Relaxed structures: P4/nmm ThOS(001) on Fd-3m Ge(110)

3 cells of ThOS(001) on 2 of Ge(110), with [100] along [1-10]; the film is strained by +0.9% and −4.9% in the plane and +2.1% along its normal. The learned potential PET-MAD placed the film on the substrate, for up to three pairs of terminations. DFT then relaxed up to 6 Å on each side of the interface, with the rest of the substrate held and the rest of the film rigid, and the same atoms of each slab alone.

The interface (44 Ge, 4 H, 24 O, 24 S and 24 Th atoms), relaxed in r2SCAN+rVV10:
120
Lattice="4.0008 0 0 0 11.316 0 0 0 64" pbc="T T F"
H 0.011 1.942 7.49
H 2.002 5.136 7.486
H 0.011 7.6 7.49
H 2.002 10.794 7.486
Ge 0.004 2.852 8.732
Ge 2.004 4.229 8.731
Ge 0.004 8.509 8.732
Ge 2.004 9.887 8.731
Ge 2.004 0.001 10.703
Ge 0.004 1.418 10.703
Ge 2.004 5.659 10.703
Ge 0.004 7.076 10.703
Ge 0.002 2.829 12.705
Ge 2.003 4.246 12.705
Ge 0.002 8.487 12.705
Ge 2.003 9.904 12.705
Ge 2 0 14.706
Ge 0 1.414 14.706
Ge 2 5.658 14.706
Ge 0 7.073 14.706
Ge 0 2.829 16.706
Ge 2 4.244 16.706
Ge 0 8.487 16.706
Ge 2 9.902 16.706
Ge 2 0 18.707
Ge 0 1.414 18.707
Ge 2 5.658 18.707
Ge 0 7.073 18.707
Ge 0 2.829 20.707
Ge 2 4.244 20.707
Ge 0 8.487 20.707
Ge 2 9.902 20.707
Ge 2 0 22.707
Ge 0 1.414 22.707
Ge 2 5.658 22.707
Ge 0 7.073 22.707
Ge 4 8.586 24.648
Ge 1.999 4.145 24.653
Ge 4 2.746 24.756
Ge 1.999 9.997 24.77
Ge 1.998 5.724 26.468
Ge 3.999 7.062 26.504
Ge 1.998 0.032 26.89
Ge 3.999 1.477 26.903
Ge 1.998 4.338 28.437
Ge 1.998 9.394 28.436
Ge 3.998 8 28.715
Ge 3.998 3.002 28.85
S 1.997 5.473 30.626
S 1.997 1.625 30.944
S 1.997 9.455 30.876
Th 3.997 7.386 31.932
Th 3.997 3.546 31.967
Th 3.997 11.196 32.122
O 3.997 5.502 33.279
O 1.997 7.365 33.265
O 1.997 3.631 33.355
O 3.998 9.234 33.362
O 3.997 1.74 33.45
O 1.997 11.134 33.473
Th 1.997 5.492 34.724
Th 1.997 1.741 34.816
Th 1.997 9.245 34.792
S 3.997 3.607 35.867
S 3.997 7.379 35.867
S 3.997 11.151 35.867
S 1.996 1.721 37.763
S 1.996 5.493 37.763
S 1.996 9.265 37.763
Th 3.997 3.606 38.875
Th 3.997 7.378 38.875
Th 3.997 11.15 38.875
O 3.997 1.72 40.264
O 1.997 3.606 40.263
O 3.997 5.492 40.264
O 1.997 7.378 40.263
O 3.997 9.264 40.264
O 1.997 11.15 40.263
Th 1.997 1.72 41.653
Th 1.997 5.492 41.653
Th 1.997 9.264 41.653
S 3.997 3.607 42.764
S 3.997 7.379 42.764
S 3.997 11.151 42.764
S 1.996 1.721 44.66
S 1.996 5.493 44.66
S 1.996 9.265 44.66
Th 3.997 3.606 45.772
Th 3.997 7.378 45.772
Th 3.997 11.15 45.772
O 3.997 1.72 47.161
O 1.997 3.606 47.16
O 3.997 5.492 47.161
O 1.997 7.378 47.16
O 3.997 9.264 47.161
O 1.997 11.15 47.16
Th 1.997 1.72 48.55
Th 1.997 5.492 48.55
Th 1.997 9.264 48.55
S 3.997 3.607 49.661
S 3.997 7.379 49.661
S 3.997 11.151 49.661
S 1.996 1.721 51.557
S 1.996 5.493 51.557
S 1.996 9.265 51.557
Th 3.998 3.607 52.663
Th 3.998 7.379 52.663
Th 3.998 11.151 52.663
O 0 1.721 54.038
O 2.001 3.607 54.045
O 0 5.493 54.038
O 2.001 7.379 54.045
O 0 9.265 54.038
O 2.001 11.151 54.045
Th 1.997 1.719 55.411
Th 1.997 5.491 55.411
Th 1.997 9.263 55.411
S 3.995 3.61 56.569
S 3.995 7.382 56.569
S 3.995 11.154 56.569

The strained slab of P4/nmm ThOS(001) alone (24 O, 24 S and 24 Th atoms), relaxed in r2SCAN+rVV10:
72
Lattice="4.0008 0 0 0 11.316 0 0 0 40.32" pbc="T T F"
S 1.994 1.742 7.25
S 1.994 5.514 7.25
S 1.993 9.286 7.25
Th 3.994 3.627 8.431
Th 3.994 7.399 8.431
Th 3.993 11.171 8.431
O 3.994 1.742 9.81
O 1.994 3.627 9.83
O 3.994 5.514 9.81
O 1.994 7.399 9.83
O 3.994 9.286 9.81
O 1.994 11.171 9.83
Th 1.994 1.741 11.201
Th 1.994 5.513 11.201
Th 1.994 9.285 11.201
S 3.994 3.627 12.315
S 3.994 7.399 12.315
S 3.994 11.171 12.315
S 1.993 1.741 14.211
S 1.993 5.513 14.211
S 1.993 9.285 14.211
Th 3.994 3.626 15.323
Th 3.994 7.398 15.323
Th 3.994 11.17 15.323
O 3.994 1.74 16.712
O 1.993 3.627 16.71
O 3.994 5.512 16.712
O 1.993 7.399 16.71
O 3.994 9.284 16.712
O 1.993 11.171 16.71
Th 1.993 1.741 18.101
Th 1.993 5.513 18.101
Th 1.993 9.285 18.101
S 3.994 3.627 19.212
S 3.994 7.399 19.212
S 3.994 11.171 19.212
S 1.993 1.741 21.108
S 1.993 5.513 21.108
S 1.993 9.285 21.108
Th 3.994 3.626 22.22
Th 3.994 7.398 22.22
Th 3.994 11.17 22.22
O 3.994 1.74 23.608
O 1.993 3.627 23.607
O 3.994 5.512 23.608
O 1.993 7.399 23.607
O 3.994 9.284 23.608
O 1.993 11.171 23.607
Th 1.993 1.741 24.998
Th 1.993 5.513 24.998
Th 1.993 9.285 24.998
S 3.994 3.627 26.109
S 3.994 7.399 26.109
S 3.994 11.171 26.109
S 1.993 1.741 28.005
S 1.993 5.513 28.005
S 1.993 9.285 28.005
Th 3.994 3.628 29.11
Th 3.994 7.4 29.11
Th 3.994 11.172 29.11
O 3.997 1.741 30.486
O 1.998 3.628 30.493
O 3.997 5.513 30.486
O 1.998 7.4 30.493
O 3.997 9.285 30.486
O 1.998 11.172 30.493
Th 1.994 1.74 31.859
Th 1.994 5.511 31.859
Th 1.994 9.284 31.859
S 3.991 3.63 33.017
S 3.991 7.402 33.017
S 3.991 11.174 33.017
